Relaxed structures from a DFT study of these cases:
- (cyclopentadienyl)tris(dimethylamido)hafnium adsorbed on a full inhibitor layer of HCOOH (bound by HCOOH → CHO2* + ½ H2; 6.7 per nm²) on bare Cu(111)
- the reaction HfCp(NMe2)3 → C11H22HfN3* + H* (by C-H scission; HfCp(NMe2)3 = (cyclopentadienyl)tris(dimethylamido)hafnium) at a full inhibitor layer of HCOOH (bound by HCOOH → CHO2* + ½ H2; 6.7 per nm²) on bare Cu(111)
- the reaction [CHO2]* + HfCp(NMe2)3 → NMe2* + [CHO2]Hf(C5H5)(NMe2)2* (HfCp(NMe2)3 = (cyclopentadienyl)tris(dimethylamido)hafnium) at a full inhibitor layer of HCOOH (bound by HCOOH → CHO2* + ½ H2; 6.7 per nm²) on bare Cu(111)
- the reaction HfCp(NMe2)3 → Hf(C5H5)(NMe2)2* + NMe2* (HfCp(NMe2)3 = (cyclopentadienyl)tris(dimethylamido)hafnium) at a full inhibitor layer of HCOOH (bound by HCOOH → CHO2* + ½ H2; 6.7 per nm²) on bare Cu(111)
- (cyclopentadienyl)tris(dimethylamido)hafnium adsorbed on a full inhibitor layer of HCOOH (bound by HCOOH → CHO2* + ½ H2; 6.7 per nm²), less one molecule per cell, on bare Cu(111)
- the reaction HfCp(NMe2)3 → C11H22HfN3* + H* (by C-H scission; HfCp(NMe2)3 = (cyclopentadienyl)tris(dimethylamido)hafnium) at a full inhibitor layer of HCOOH (bound by HCOOH → CHO2* + ½ H2; 6.7 per nm²), less one molecule per cell, on bare Cu(111)
- the reaction [CHO2]* + HfCp(NMe2)3 → NMe2* + [CHO2]Hf(C5H5)(NMe2)2* (HfCp(NMe2)3 = (cyclopentadienyl)tris(dimethylamido)hafnium) at a full inhibitor layer of HCOOH (bound by HCOOH → CHO2* + ½ H2; 6.7 per nm²), less one molecule per cell, on bare Cu(111)
- the reaction HfCp(NMe2)3 → Hf(C5H5)(NMe2)2* + NMe2* (HfCp(NMe2)3 = (cyclopentadienyl)tris(dimethylamido)hafnium) at a full inhibitor layer of HCOOH (bound by HCOOH → CHO2* + ½ H2; 6.7 per nm²), less one molecule per cell, on bare Cu(111)

They can include metastable forms and reference structures, such as a clean host or a free molecule. Learned potentials proposed many of the starting structures, and made any amorphous part.

A slab (C20Cu108H32HfN3O18), relaxed in r2SCAN+rVV10 with the first 54 atoms held:
182
Lattice="13.0813 0 0 -6.5407 11.3288 0 0 0 27.5" pbc="T T F"
Cu 2.907 0 6
Cu 7.267 0 6
Cu 11.628 0 6
Cu 0.727 1.259 6
Cu 5.087 1.259 6
Cu 9.448 1.259 6
Cu -1.454 2.518 6
Cu 2.907 2.518 6
Cu 7.267 2.518 6
Cu 0.727 3.776 6
Cu 5.087 3.776 6
Cu 9.448 3.776 6
Cu -1.454 5.035 6
Cu 2.907 5.035 6
Cu 7.267 5.035 6
Cu -3.634 6.294 6
Cu 0.727 6.294 6
Cu 5.087 6.294 6
Cu -1.454 7.553 6
Cu 2.907 7.553 6
Cu 7.267 7.553 6
Cu -3.634 8.811 6
Cu 0.727 8.811 6
Cu 5.087 8.811 6
Cu -5.814 10.07 6
Cu -1.453 10.07 6
Cu 2.907 10.07 6
Cu 1.454 0 8.055
Cu 5.814 0 8.055
Cu 10.174 0 8.055
Cu -0.727 1.259 8.055
Cu 3.634 1.259 8.055
Cu 7.994 1.259 8.055
Cu 1.454 2.518 8.055
Cu 5.814 2.518 8.055
Cu 10.174 2.518 8.055
Cu -0.727 3.776 8.055
Cu 3.634 3.776 8.055
Cu 7.994 3.776 8.055
Cu -2.907 5.035 8.055
Cu 1.454 5.035 8.055
Cu 5.814 5.035 8.055
Cu -0.727 6.294 8.055
Cu 3.634 6.294 8.055
Cu 7.994 6.294 8.055
Cu -2.907 7.553 8.055
Cu 1.454 7.553 8.055
Cu 5.814 7.553 8.055
Cu -5.087 8.811 8.055
Cu -0.727 8.811 8.055
Cu 3.634 8.811 8.055
Cu -2.907 10.07 8.055
Cu 1.454 10.07 8.055
Cu 5.814 10.07 8.055
Cu 8.706 5.017 10.049
Cu 6.529 1.216 10.093
Cu 10.873 1.235 10.089
Cu 2.17 1.262 10.088
Cu -0.009 2.523 10.082
Cu 4.355 2.504 10.142
Cu 8.732 2.499 10.078
Cu 2.188 3.751 10.149
Cu 6.505 3.761 10.058
Cu 10.902 3.77 10.099
Cu -2.174 6.27 10.126
Cu 6.515 6.315 10.108
Cu 8.704 7.514 10.084
Cu -2.16 8.789 10.086
Cu 2.145 8.755 10.115
Cu 6.525 8.794 10.146
Cu 4.36 10.031 10.076
Cu -4.379 10.054 10.06
Cu -2.173 11.298 10.094
Cu 2.159 11.309 10.085
Cu 6.535 11.297 10.075
Cu 0 5.027 10.162
Cu 4.341 5.022 10.156
Cu 2.171 6.268 10.181
Cu -0.018 7.53 10.157
Cu 4.341 7.524 10.16
Cu 0 10.065 10.202
Cu 0.709 1.237 12.042
Cu 7.254 2.529 12.006
Cu 7.241 5.016 12.011
Cu -3.657 8.79 12.002
Cu 2.912 10.026 12.014
Cu -3.659 11.3 12.039
Cu 5.133 1.194 12.119
Cu 11.565 2.502 12.078
Cu 9.395 3.753 12.082
Cu 9.398 6.242 12.089
Cu -5.791 10.086 12.149
Cu 5.051 11.281 12.055
Cu 9.445 1.245 12.174
Cu 2.926 2.412 12.205
Cu 0.721 3.727 12.151
Cu 5.115 3.728 12.186
Cu -1.467 4.961 12.199
Cu 2.909 4.98 12.205
Cu 0.69 6.288 12.216
Cu 5.127 6.271 12.189
Cu -1.535 7.501 12.18
Cu 2.92 7.536 12.228
Cu 7.3 7.555 12.198
Cu 0.702 8.817 12.202
Cu 5.091 8.829 12.187
Cu -1.507 10.03 12.195
Cu 7.313 0.005 12.277
O -0.652 1.246 13.703
N 8.445 0.731 13.799
O 9.088 4.939 13.846
O 5.161 1.079 14.079
H 7.497 2.62 14.12
O 0.864 3.619 14.113
O 5.495 3.836 14.146
O 5.487 6.081 14.135
O -2.118 7.577 14.131
O 7.768 7.871 14.134
O -2.297 9.818 14.077
O -5.528 10.116 14.138
H 2.808 10.168 14.088
O 3.004 1.701 14.16
O -1.788 4.716 14.195
O 2.815 4.737 14.168
O 0.579 6.5 14.177
O 3.152 7.652 14.206
O 0.563 8.751 14.169
O 5.003 8.924 14.174
C 10.126 4.884 14.583
C -2.341 8.699 14.645
C 4.094 1.324 14.673
C 8.009 1.82 14.668
C 1.859 4.129 14.692
C 5.536 4.963 14.694
C 0.581 7.624 14.724
C 4.117 8.239 14.742
C 7.663 8.991 14.688
C 2.538 11.064 14.656
C -0.117 1.383 14.825
H 0.959 1.224 14.917
H 9.994 0.132 15.12
H 8.872 2.273 15.181
H 7.297 1.455 15.418
H 1.845 10.729 15.44
H 9.945 4.989 15.665
H -2.611 8.704 15.715
H 4.101 1.192 15.769
H 1.888 4.009 15.788
H 5.64 4.971 15.792
H 0.581 7.63 15.828
H 4.182 8.17 15.842
H 7.695 8.989 15.792
O -0.8 1.674 15.863
H -0.064 5.24 16.262
H 1.853 0.103 16.528
H -1.348 4.144 16.706
C -0.554 4.778 17.127
C 1.53 0.381 17.522
H 2.009 5.281 17.665
H -1.045 5.557 17.726
H 10.557 0.269 17.836
Hf -0.327 2.111 17.813
H 9.125 1.288 17.856
N 0.37 3.983 17.935
H 6.369 10.316 17.879
H 2.891 2.055 18.047
C -6.084 11.12 18.237
C 2.078 1.401 18.325
C 10.043 1.048 18.41
C 1.445 4.783 18.467
N 10.883 2.22 18.571
H 9.299 3.594 18.796
H 2.135 4.169 19.044
H 1.058 5.573 19.125
C 10.216 3.269 19.308
H 9.75 0.615 19.379
H -2.211 4.134 19.418
C 0.348 0.443 19.489
C 1.342 1.453 19.536
H 12.708 0.224 20.261
H 9.925 2.934 20.314
H 1.511 2.135 20.356

A slab (C9Cu108H9O18), relaxed in r2SCAN+rVV10 with the first 54 atoms held:
144
Lattice="13.0813 0 0 -6.5407 11.3288 0 0 0 22.5" pbc="T T F"
Cu 2.907 0 6
Cu 7.267 0 6
Cu 11.628 0 6
Cu 0.727 1.259 6
Cu 5.087 1.259 6
Cu 9.448 1.259 6
Cu -1.454 2.518 6
Cu 2.907 2.518 6
Cu 7.267 2.518 6
Cu 0.727 3.776 6
Cu 5.087 3.776 6
Cu 9.448 3.776 6
Cu -1.454 5.035 6
Cu 2.907 5.035 6
Cu 7.267 5.035 6
Cu -3.634 6.294 6
Cu 0.727 6.294 6
Cu 5.087 6.294 6
Cu -1.454 7.553 6
Cu 2.907 7.553 6
Cu 7.267 7.553 6
Cu -3.634 8.811 6
Cu 0.727 8.811 6
Cu 5.087 8.811 6
Cu -5.814 10.07 6
Cu -1.453 10.07 6
Cu 2.907 10.07 6
Cu 1.454 0 8.056
Cu 5.814 0 8.056
Cu 10.174 0 8.056
Cu -0.727 1.259 8.056
Cu 3.634 1.259 8.056
Cu 7.994 1.259 8.056
Cu 1.454 2.518 8.056
Cu 5.814 2.518 8.056
Cu 10.174 2.518 8.056
Cu -0.727 3.776 8.056
Cu 3.634 3.776 8.056
Cu 7.994 3.776 8.056
Cu -2.907 5.035 8.056
Cu 1.454 5.035 8.056
Cu 5.814 5.035 8.056
Cu -0.727 6.294 8.056
Cu 3.634 6.294 8.056
Cu 7.994 6.294 8.056
Cu -2.907 7.553 8.056
Cu 1.454 7.553 8.056
Cu 5.814 7.553 8.056
Cu -5.087 8.811 8.056
Cu -0.727 8.811 8.056
Cu 3.634 8.811 8.056
Cu -2.907 10.07 8.056
Cu 1.454 10.07 8.056
Cu 5.814 10.07 8.056
Cu 6.516 1.236 10.066
Cu 10.878 1.24 10.087
Cu 2.182 1.263 10.075
Cu -0.01 2.523 10.084
Cu 4.358 2.515 10.139
Cu 8.729 2.498 10.099
Cu 2.189 3.757 10.145
Cu 6.512 3.765 10.066
Cu 10.901 3.757 10.114
Cu 8.705 5.019 10.058
Cu -2.18 6.262 10.127
Cu 6.519 6.316 10.12
Cu 8.706 7.518 10.102
Cu -2.178 8.775 10.085
Cu 2.152 8.764 10.119
Cu 6.523 8.799 10.143
Cu -0.023 10.024 10.118
Cu -4.378 10.064 10.068
Cu 4.361 10.052 10.099
Cu -2.178 11.302 10.094
Cu 2.179 11.322 10.084
Cu 6.525 11.307 10.089
Cu 0 5.026 10.158
Cu 4.344 5.028 10.156
Cu 2.175 6.273 10.18
Cu -0.017 7.522 10.154
Cu 4.345 7.535 10.155
Cu 0.736 1.253 12.04
Cu 7.256 2.486 12.046
Cu 7.235 5.005 12.032
Cu -3.666 8.807 12.026
Cu 11.599 0.006 12.115
Cu 5.153 1.196 12.123
Cu 11.598 2.473 12.1
Cu 0.721 3.713 12.146
Cu 9.381 3.743 12.093
Cu 9.391 6.241 12.113
Cu -5.804 10.118 12.134
Cu 2.871 10.08 12.056
Cu -3.655 11.327 12.065
Cu 0.722 11.3 12.061
Cu 9.366 1.239 12.209
Cu 2.941 2.437 12.192
Cu 5.126 3.736 12.179
Cu -1.469 4.946 12.195
Cu 2.909 4.985 12.213
Cu 0.688 6.288 12.203
Cu 5.115 6.295 12.19
Cu -1.538 7.487 12.174
Cu 2.909 7.557 12.211
Cu 7.285 7.57 12.205
Cu 0.692 8.832 12.192
Cu 5.066 8.864 12.171
Cu -1.498 10.028 12.151
O 11.806 1.208 13.834
O 9.104 5.006 13.837
O -2.458 9.772 13.953
O 5.193 1.059 14.081
O 3.024 1.648 14.058
O 0.834 3.589 14.076
O 5.605 3.875 14.099
O 5.417 6.116 14.13
O 0.569 6.523 14.137
O -2.124 7.56 14.126
O 7.686 7.905 14.129
O 4.856 9.121 14.126
O -5.583 10.152 14.082
O 9.601 1.342 14.23
O -1.783 4.681 14.17
O 2.791 4.701 14.155
O 3.098 7.727 14.169
O 0.522 8.776 14.151
C 4.097 1.304 14.63
C 10.79 1.293 14.599
C 10.139 4.856 14.574
C -2.407 8.685 14.592
C 1.8 4.125 14.67
C 5.562 4.995 14.67
C 0.556 7.642 14.698
C 3.98 8.428 14.706
C 7.584 9.042 14.66
H 4.055 1.204 15.724
H 11.003 1.328 15.678
H 9.962 4.87 15.659
H -2.647 8.739 15.666
H 1.78 4.076 15.768
H 5.675 4.989 15.765
H 0.556 7.634 15.799
H 3.989 8.452 15.807
H 7.59 9.066 15.761
